Relaxed structures from a DFT study of Hf on Ge's site at the 30° Shockley partial in Ge (Fd-3m)

They can include metastable forms and reference structures, such as a clean host or a free molecule. Learned potentials proposed many of the starting structures, and made any amorphous part.

The defect in the dipole's cell (Ge575Hf, charge -2), relaxed in r2SCAN:
576
Lattice="21.4749 -19.7064 0.976 20.3655 19.7064 -0.8394 0 0 16.0607" pbc="T T T"
Ge 12.503 6.939 -0.272
Ge 12.515 9.422 -0.32
Ge 28.773 10.252 -0.29
Ge 17.225 6.144 -0.15
Ge 26.493 6.968 -0.185
Ge 26.472 9.417 -0.2
Ge 14.855 10.236 -0.205
Ge 14.883 12.705 -0.188
Ge 17.281 3.686 -0.076
Ge 24.244 3.692 -0.066
Ge 24.188 6.145 -0.13
Ge 19.545 6.961 -0.123
Ge 19.527 9.419 -0.142
Ge 21.846 10.238 -0.142
Ge 21.855 12.696 -0.118
Ge 17.22 13.521 -0.122
Ge 24.17 13.517 -0.147
Ge 24.207 15.973 -0.081
Ge 21.944 2.863 -0.037
Ge 17.281 15.982 -0.047
Ge 19.62 16.809 -0.026
Ge 19.754 -0.416 0.103
Ge 15.201 0.404 0.089
Ge 22.053 0.408 0.089
Ge 29.033 0.488 0.147
Ge 17.593 -3.691 0.227
Ge 19.897 -2.87 0.205
Ge 12.936 -0.431 0.17
Ge 24.605 -3.672 0.258
Ge 12.974 -2.901 0.293
Ge 26.941 -2.847 0.323
Hf 31.621 0.783 0.35
Ge 29.341 -6.936 0.45
Ge 10.75 -6.301 0.453
Ge 10.743 -3.895 0.457
Ge 8.414 -7.023 0.576
Ge 31.663 -6.064 0.574
Ge 31.704 -3.561 0.571
Ge 6.144 -2.895 0.696
Ge 34.076 -2.8 0.84
Ge 6.198 -0.41 0.867
Ge 3.94 0.428 0.962
Ge 41.278 -0.426 1.101
Ge 34.051 -0.306 1.05
Ge 38.989 0.413 1.149
Ge 4.224 2.886 1.181
Ge 6.593 3.686 1.265
Ge 34.55 3.785 1.425
Ge 6.645 6.153 1.364
Ge 34.589 6.218 1.504
Ge 8.994 6.94 1.586
Ge 32.286 2.919 1.713
Ge 29.955 7.003 1.663
Ge 29.948 9.444 1.683
Ge 11.347 10.269 1.661
Ge 9.598 -0.651 1.794
Ge 11.436 2.807 1.761
Ge 13.711 6.133 1.761
Ge 27.663 6.152 1.809
Ge 16.04 6.959 1.841
Ge 16.03 9.423 1.816
Ge 25.314 10.231 1.818
Ge 25.316 12.68 1.839
Ge 25.422 2.878 1.94
Ge 13.755 3.668 1.851
Ge 27.72 3.699 1.872
Ge 20.713 6.139 1.893
Ge 23.025 6.959 1.88
Ge 23.003 9.413 1.861
Ge 18.358 10.239 1.862
Ge 18.376 12.7 1.886
Ge 20.702 13.52 1.9
Ge 18.462 2.862 1.954
Ge 20.772 3.683 1.96
Ge 20.754 15.979 1.972
Ge 23.076 16.808 1.951
Ge 21.08 -15.984 2.146
Ge 16.292 -0.42 2.148
Ge 23.252 -0.417 2.092
Ge 11.748 0.382 2.15
Ge 18.593 0.408 2.109
Ge 25.544 0.425 2.077
Ge 18.758 -16.82 2.157
Ge 21.139 -13.523 2.231
Ge 21.08 -3.688 2.22
Ge 16.426 -2.876 2.233
Ge 23.393 -2.87 2.236
Ge 16.529 -12.681 2.28
Ge 23.466 -12.698 2.254
Ge 16.529 -10.233 2.317
Ge 23.495 -10.231 2.291
Ge 18.84 -9.416 2.282
Ge 25.828 -9.405 2.349
Ge 18.82 -6.962 2.278
Ge 25.841 -6.929 2.338
Ge 14.177 -6.166 2.345
Ge 21.134 -6.144 2.273
Ge 14.133 -3.713 2.297
Ge 11.898 -9.461 2.443
Ge 28.18 -6.076 2.431
Ge 28.21 -3.579 2.377
Ge 9.584 -3.008 2.431
Ge 30.494 -10.281 2.521
Ge 11.885 -7.022 2.473
Ge 32.841 -6.953 2.604
Ge 7.258 -6.217 2.604
Ge 7.279 -3.779 2.649
Ge 30.582 -2.715 2.596
Ge 30.924 -0.205 2.741
Ge 35.186 -6.155 2.777
Ge 35.234 -3.688 2.846
Ge 7.569 0.377 2.792
Ge 37.588 -2.886 2.936
Ge 2.827 -0.427 2.964
Ge 0.541 0.416 3.015
Ge 37.722 -0.41 3.087
Ge 35.407 0.418 3.09
Ge 7.796 2.827 3.253
Ge 35.65 2.877 3.389
Ge 33.426 7.001 3.538
Ge 31.081 3.837 3.647
Ge 10.173 6.076 3.629
Ge 10.167 3.581 3.696
Ge 31.1 6.252 3.665
Ge 12.509 6.935 3.742
Ge 12.516 9.419 3.697
Ge 28.791 10.234 3.722
Ge 26.505 6.97 3.826
Ge 26.479 9.42 3.813
Ge 14.851 10.245 3.81
Ge 14.871 12.719 3.825
Ge 14.952 2.854 3.903
Ge 28.855 2.857 3.886
Ge 17.275 3.678 3.942
Ge 24.255 3.688 3.948
Ge 17.218 6.138 3.866
Ge 24.199 6.142 3.884
Ge 19.541 6.957 3.893
Ge 19.526 9.417 3.871
Ge 21.846 10.237 3.872
Ge 21.861 12.696 3.894
Ge 17.21 13.527 3.892
Ge 24.18 13.517 3.865
Ge 24.227 15.976 3.928
Ge 21.954 2.863 3.976
Ge 17.264 15.99 3.965
Ge 19.599 16.812 3.989
Ge 22.21 -16.819 4.144
Ge 19.798 -0.415 4.108
Ge 26.687 -0.418 4.1
Ge 15.077 0.401 4.137
Ge 22.094 0.409 4.095
Ge 28.972 0.389 4.12
Ge 17.602 -15.995 4.181
Ge 24.549 -15.989 4.174
Ge 19.974 -12.708 4.247
Ge 17.6 -3.697 4.239
Ge 19.903 -2.871 4.217
Ge 12.77 -0.459 4.246
Ge 17.656 -13.536 4.268
Ge 24.615 -13.528 4.263
Ge 26.954 -12.717 4.337
Ge 19.991 -10.248 4.285
Ge 15.366 -9.428 4.337
Ge 22.312 -9.428 4.295
Ge 15.348 -6.977 4.339
Ge 22.3 -6.969 4.288
Ge 17.654 -6.151 4.288
Ge 24.623 -6.153 4.325
Ge 24.579 -3.695 4.264
Ge 12.976 -2.904 4.316
Ge 26.896 -2.865 4.32
Ge 13.067 -10.273 4.416
Ge 26.987 -10.247 4.368
Ge 29.324 -9.435 4.501
Ge 29.343 -6.953 4.465
Ge 10.702 -6.173 4.478
Ge 10.687 -3.71 4.489
Ge 8.411 -7.025 4.591
Ge 31.689 -6.144 4.609
Ge 31.723 -3.677 4.589
Ge 6.186 -2.925 4.701
Ge 6.396 -0.46 4.814
Ge 34.089 -2.885 4.88
Ge 4.094 0.408 4.925
Ge 32.107 0.456 4.973
Ge 34.346 -0.43 5.148
Ge 41.168 -0.419 5.117
Ge 38.857 0.413 5.159
Ge 4.247 2.877 5.182
Ge 6.607 3.677 5.26
Ge 34.532 3.726 5.432
Ge 6.654 6.147 5.368
Ge 32.243 2.87 5.533
Ge 34.564 6.174 5.521
Ge 8.999 6.936 5.597
Ge 29.956 7.001 5.711
Ge 29.947 9.441 5.72
Ge 11.352 10.248 5.69
Ge 11.405 2.791 5.791
Ge 13.701 6.122 5.783
Ge 27.66 6.158 5.831
Ge 16.028 9.418 5.826
Ge 25.314 10.227 5.832
Ge 13.737 3.651 5.873
Ge 27.701 3.707 5.879
Ge 20.717 6.137 5.905
Ge 16.032 6.952 5.856
Ge 23.028 6.957 5.89
Ge 23.003 9.411 5.874
Ge 18.357 10.237 5.874
Ge 18.378 12.699 5.892
Ge 25.311 12.675 5.859
Ge 20.705 13.522 5.908
Ge 18.468 2.862 5.966
Ge 25.414 2.867 5.965
Ge 20.778 3.681 5.972
Ge 20.76 15.981 5.973
Ge 23.084 16.812 5.953
Ge 16.328 -0.422 6.115
Ge 23.245 -0.418 6.128
Ge 18.619 0.408 6.094
Ge 25.541 0.413 6.103
Ge 18.723 -16.826 6.176
Ge 21.054 -15.993 6.162
Ge 21.121 -13.533 6.246
Ge 21.074 -3.693 6.236
Ge 16.431 -2.878 6.239
Ge 23.386 -2.874 6.249
Ge 30.161 -0.407 6.168
Ge 16.508 -12.708 6.292
Ge 23.449 -12.709 6.27
Ge 16.518 -10.253 6.332
Ge 23.476 -10.249 6.306
Ge 18.831 -9.428 6.299
Ge 18.812 -6.971 6.297
Ge 25.802 -6.972 6.35
Ge 21.127 -6.151 6.29
Ge 14.14 -3.717 6.318
Ge 11.583 0.36 6.273
Ge 11.897 -9.467 6.428
Ge 25.806 -9.435 6.364
Ge 11.889 -7.029 6.434
Ge 14.182 -6.17 6.352
Ge 28.132 -6.152 6.44
Ge 28.1 -3.688 6.369
Ge 30.494 -10.286 6.537
Ge 30.424 -2.843 6.484
Ge 32.852 -6.983 6.642
Ge 7.251 -6.225 6.624
Ge 9.552 -2.997 6.58
Ge 7.258 -3.788 6.696
Ge 35.19 -6.167 6.816
Ge 35.239 -3.698 6.902
Ge 2.873 -0.42 6.904
Ge 7.392 0.414 6.913
Ge 37.591 -2.891 6.968
Ge 0.576 0.417 6.96
Ge 37.715 -0.418 7.182
Ge 35.406 0.441 7.248
Ge 9.53 -0.645 7.256
Ge 7.761 2.848 7.286
Ge 35.635 2.902 7.424
Ge 31.147 3.668 7.636
Ge 10.165 6.08 7.65
Ge 33.423 7.002 7.553
Ge 10.149 3.588 7.72
Ge 31.135 6.138 7.668
Ge 12.52 9.41 7.721
Ge 28.776 10.247 7.735
Ge 12.505 6.931 7.765
Ge 26.495 6.967 7.843
Ge 26.473 9.416 7.83
Ge 14.857 10.231 7.827
Ge 14.888 12.7 7.844
Ge 14.968 2.853 7.914
Ge 28.856 2.886 7.891
Ge 17.225 6.143 7.878
Ge 24.191 6.14 7.901
Ge 19.546 6.961 7.905
Ge 19.527 9.419 7.885
Ge 21.846 10.238 7.885
Ge 21.854 12.697 7.908
Ge 17.225 13.518 7.906
Ge 24.169 13.519 7.878
Ge 24.207 15.975 7.944
Ge 21.946 2.859 7.995
Ge 17.282 3.685 7.953
Ge 24.247 3.686 7.965
Ge 17.288 15.979 7.978
Ge 19.624 16.809 8
Ge 22.218 -16.821 8.145
Ge 19.761 -0.418 8.134
Ge 26.722 -0.421 8.125
Ge 15.202 0.405 8.12
Ge 22.063 0.404 8.118
Ge 29.002 0.441 8.119
Ge 17.594 -15.99 8.209
Ge 24.558 -15.994 8.174
Ge 19.897 -2.873 8.234
Ge 12.937 -0.431 8.201
Ge 17.651 -13.532 8.287
Ge 24.618 -13.532 8.269
Ge 19.97 -12.709 8.264
Ge 26.96 -12.727 8.347
Ge 19.99 -10.25 8.301
Ge 22.31 -9.43 8.312
Ge 22.298 -6.971 8.305
Ge 17.643 -6.151 8.305
Ge 24.62 -6.155 8.341
Ge 17.593 -3.694 8.256
Ge 24.567 -3.695 8.28
Ge 12.975 -2.901 8.324
Ge 26.886 -2.873 8.333
Ge 13.049 -10.255 8.43
Ge 26.985 -10.255 8.381
Ge 15.36 -9.435 8.353
Ge 15.337 -6.983 8.356
Ge 29.323 -9.439 8.517
Ge 29.331 -6.957 8.477
Ge 10.75 -6.302 8.482
Ge 10.744 -3.895 8.487
Ge 8.415 -7.027 8.604
Ge 31.669 -6.106 8.599
Ge 31.669 -3.614 8.554
Ge 6.143 -2.894 8.722
Ge 34.047 -2.851 8.906
Ge 6.195 -0.409 8.886
Ge 3.936 0.429 8.977
Ge 41.285 -0.424 9.106
Ge 38.999 0.416 9.145
Ge 4.223 2.886 9.206
Ge 34.269 -0.393 9.291
Ge 6.592 3.686 9.294
Ge 6.645 6.153 9.394
Ge 34.558 3.766 9.483
Ge 34.582 6.205 9.539
Ge 8.994 6.939 9.618
Ge 32.255 2.995 9.703
Ge 29.961 6.999 9.68
Ge 29.948 9.441 9.71
Ge 11.348 10.269 9.698
Ge 9.594 -0.65 9.823
Ge 11.436 2.808 9.792
Ge 13.713 6.131 9.797
Ge 27.664 6.163 9.84
Ge 16.034 9.418 9.847
Ge 25.312 10.238 9.844
Ge 13.755 3.666 9.884
Ge 27.707 3.711 9.899
Ge 20.713 6.139 9.922
Ge 16.041 6.955 9.871
Ge 23.025 6.96 9.906
Ge 23.002 9.415 9.889
Ge 18.361 10.236 9.891
Ge 18.382 12.697 9.914
Ge 25.313 12.685 9.867
Ge 20.706 13.519 9.928
Ge 18.462 2.862 9.984
Ge 25.418 2.868 9.976
Ge 20.772 3.682 9.989
Ge 20.761 15.978 9.998
Ge 23.081 16.809 9.978
Ge 23.25 -0.418 10.134
Ge 18.597 0.407 10.139
Ge 25.545 0.412 10.11
Ge 18.755 -16.82 10.182
Ge 21.076 -15.988 10.171
Ge 16.295 -0.421 10.179
Ge 30.095 -0.405 10.15
Ge 11.746 0.383 10.18
Ge 21.133 -13.529 10.258
Ge 16.523 -12.688 10.314
Ge 23.459 -12.71 10.282
Ge 16.526 -10.239 10.349
Ge 23.48 -10.248 10.32
Ge 18.837 -9.42 10.313
Ge 18.816 -6.966 10.309
Ge 21.129 -6.147 10.305
Ge 14.134 -3.713 10.327
Ge 21.074 -3.691 10.253
Ge 16.428 -2.877 10.264
Ge 23.386 -2.873 10.268
Ge 32.262 0.638 10.319
Ge 25.809 -9.433 10.378
Ge 25.803 -6.969 10.365
Ge 14.177 -6.167 10.374
Ge 28.091 -3.682 10.383
Ge 11.898 -9.463 10.471
Ge 11.885 -7.023 10.502
Ge 28.132 -6.147 10.458
Ge 9.583 -3.007 10.46
Ge 30.412 -2.832 10.496
Ge 30.494 -10.281 10.554
Ge 32.846 -6.95 10.641
Ge 7.257 -6.216 10.63
Ge 7.278 -3.777 10.677
Ge 35.199 -6.168 10.816
Ge 7.561 0.377 10.819
Ge 35.249 -3.702 10.895
Ge 37.615 -2.897 10.97
Ge 2.837 -0.425 10.983
Ge 0.557 0.419 11.028
Ge 37.902 -0.436 11.151
Ge 35.646 0.406 11.206
Ge 7.795 2.827 11.282
Ge 35.701 2.885 11.43
Ge 33.435 7.012 11.573
Ge 10.166 3.581 11.726
Ge 31.105 3.879 11.692
Ge 10.173 6.077 11.661
Ge 31.101 6.287 11.7
Ge 12.516 9.424 11.732
Ge 28.789 10.24 11.747
Ge 12.508 6.938 11.776
Ge 26.496 6.987 11.847
Ge 26.475 9.434 11.839
Ge 14.855 10.237 11.842
Ge 14.953 2.852 11.934
Ge 28.874 2.907 11.903
Ge 17.219 6.137 11.897
Ge 24.196 6.146 11.912
Ge 19.541 6.958 11.922
Ge 19.527 9.418 11.902
Ge 21.846 10.239 11.902
Ge 14.881 12.707 11.86
Ge 21.862 12.697 11.925
Ge 17.22 13.515 11.924
Ge 24.18 13.519 11.895
Ge 21.95 2.865 12.008
Ge 17.275 3.677 11.972
Ge 24.251 3.691 11.975
Ge 17.282 15.975 11.998
Ge 24.227 15.977 11.959
Ge 19.615 16.809 12.02
Ge 19.797 -0.414 12.143
Ge 22.093 0.411 12.132
Ge 28.95 0.445 12.121
Ge 22.215 -16.816 12.17
Ge 17.635 -15.98 12.218
Ge 24.552 -15.987 12.201
Ge 26.679 -0.409 12.163
Ge 15.077 0.4 12.166
Ge 17.672 -13.523 12.299
Ge 24.618 -13.525 12.292
Ge 19.986 -12.7 12.277
Ge 19.997 -10.241 12.316
Ge 22.316 -9.423 12.326
Ge 22.301 -6.964 12.321
Ge 17.656 -6.148 12.32
Ge 17.602 -3.694 12.272
Ge 24.574 -3.689 12.299
Ge 12.976 -2.904 12.345
Ge 19.906 -2.868 12.251
Ge 12.768 -0.458 12.275
Ge 26.957 -12.713 12.368
Ge 13.072 -10.264 12.446
Ge 26.989 -10.242 12.399
Ge 15.371 -9.42 12.368
Ge 15.35 -6.971 12.369
Ge 24.624 -6.148 12.358
Ge 26.892 -2.86 12.356
Ge 29.328 -9.426 12.534
Ge 29.343 -6.94 12.493
Ge 10.702 -6.17 12.505
Ge 10.686 -3.708 12.518
Ge 8.409 -7.02 12.619
Ge 31.678 -6.077 12.61
Ge 31.696 -3.578 12.571
Ge 6.186 -2.925 12.731
Ge 6.393 -0.459 12.845
Ge 34.099 -2.856 12.903
Ge 32.381 0.636 12.902
Ge 4.089 0.409 12.959
Ge 34.529 -0.425 13.212
Ge 41.25 -0.425 13.158
Ge 38.977 0.418 13.209
Ge 4.247 2.879 13.214
Ge 6.608 3.68 13.291
Ge 6.655 6.151 13.4
Ge 34.615 3.778 13.476
Ge 32.32 2.996 13.599
Ge 34.604 6.215 13.55
Ge 9.001 6.943 13.628
Ge 29.949 7.029 13.738
Ge 11.346 10.284 13.712
Ge 11.405 2.79 13.822
Ge 13.701 6.121 13.813
Ge 27.654 6.188 13.85
Ge 29.945 9.464 13.751
Ge 13.737 3.65 13.903
Ge 27.694 3.745 13.883
Ge 20.715 6.14 13.936
Ge 16.033 6.95 13.887
Ge 23.026 6.96 13.92
Ge 16.029 9.416 13.86
Ge 23.002 9.413 13.905
Ge 18.359 10.234 13.907
Ge 25.312 10.23 13.864
Ge 18.381 12.696 13.929
Ge 25.31 12.678 13.891
Ge 20.707 13.519 13.942
Ge 30.36 -0.297 14.045
Ge 18.466 2.863 13.997
Ge 25.415 2.882 13.994
Ge 20.775 3.684 14.003
Ge 20.763 15.979 14.011
Ge 23.087 16.811 13.988
Ge 16.325 -0.422 14.145
Ge 18.614 0.41 14.124
Ge 25.538 0.43 14.15
Ge 18.756 -16.815 14.21
Ge 21.077 -15.982 14.195
Ge 23.245 -0.412 14.17
Ge 21.136 -13.522 14.277
Ge 16.54 -12.677 14.324
Ge 23.461 -12.697 14.301
Ge 23.488 -10.234 14.337
Ge 18.845 -9.413 14.331
Ge 18.821 -6.959 14.33
Ge 21.136 -6.141 14.325
Ge 14.139 -3.714 14.348
Ge 21.083 -3.684 14.273
Ge 16.431 -2.877 14.271
Ge 23.398 -2.866 14.291
Ge 11.582 0.359 14.304
Ge 16.534 -10.229 14.363
Ge 25.819 -9.415 14.396
Ge 25.823 -6.945 14.381
Ge 14.183 -6.166 14.383
Ge 28.14 -3.633 14.398
Ge 11.899 -9.457 14.455
Ge 11.89 -7.021 14.463
Ge 28.157 -6.111 14.472
Ge 30.475 -2.76 14.528
Ge 30.496 -10.275 14.569
Ge 9.551 -2.997 14.611
Ge 32.84 -6.931 14.662
Ge 7.251 -6.224 14.655
Ge 7.257 -3.787 14.727
Ge 35.195 -6.161 14.837
Ge 35.246 -3.696 14.922
Ge 7.388 0.413 14.947
Ge 37.607 -2.895 14.988
Ge 2.887 -0.421 14.953
Ge 0.597 0.417 15.021
Ge 37.827 -0.43 15.197
Ge 9.529 -0.645 15.287
Ge 35.548 0.409 15.297
Ge 7.76 2.848 15.317
Ge 35.679 2.886 15.458
Ge 33.445 7.026 15.58
Ge 10.149 3.588 15.749
Ge 31.163 3.744 15.696
Ge 10.165 6.082 15.679
Ge 31.143 6.205 15.698
Ge 14.967 2.853 15.944
Ge 28.853 2.924 15.874
Ge 22.227 -16.817 16.183
Ge 17.619 -15.978 16.242
Ge 24.564 -15.989 16.209
Ge 26.749 -0.399 16.16
Ge 17.669 -13.52 16.318
Ge 24.623 -13.526 16.302
Ge 19.985 -12.697 16.296
Ge 20.003 -10.238 16.333
Ge 22.324 -9.415 16.343
Ge 22.316 -6.955 16.337
Ge 17.645 -6.146 16.336
Ge 26.964 -12.718 16.379
Ge 26.992 -10.244 16.413
Ge 15.365 -9.425 16.383
Ge 15.339 -6.975 16.387
Ge 24.643 -6.133 16.375
Ge 13.052 -10.236 16.458
Ge 29.326 -9.423 16.549
